Relaxed surfaces of FeO2H (Pnma)

Miller indices refer to the conventional cell with roughly a = 9.9 Å, b = 3.0 Å, c = 4.6 Å. A slab's termination, or an adsorbate's site, needn't be the most stable one. Unless it was free, the lattice is the bulk crystal's, which may come from another functional.

A (100) slab (8 Fe, 8 H and 16 O atoms), relaxed in r2SCAN+rVV10:
32
Lattice="2.9983 0 0 0 4.5899 0 0 0 32.9649" pbc="T T F"
H 2.249 2.999 6.96
O 2.249 3.965 7.002
Fe 0.75 0.17 8.07
O 2.249 1.374 8.511
O 0.75 3.636 9.551
Fe 2.249 2.474 10.034
H 0.75 0.422 10.719
O 0.75 1.364 10.996
O 2.249 3.207 12.033
H 2.249 4.139 12.339
Fe 0.75 2.084 12.984
O 2.249 0.943 13.508
O 0.75 3.239 14.491
Fe 2.249 4.378 15.016
H 0.75 1.854 15.662
O 0.75 0.92 15.965
O 2.249 3.67 17
H 2.249 2.736 17.303
Fe 0.75 0.212 17.949
O 2.249 1.351 18.474
O 0.75 3.647 19.457
Fe 2.249 2.506 19.981
H 0.75 0.451 20.626
O 0.75 1.383 20.932
O 2.249 3.226 21.969
H 2.249 4.168 22.246
Fe 0.75 2.116 22.931
O 2.249 0.954 23.414
O 0.75 3.216 24.454
Fe 2.249 4.42 24.895
O 0.75 0.625 25.963
H 0.75 1.591 26.005
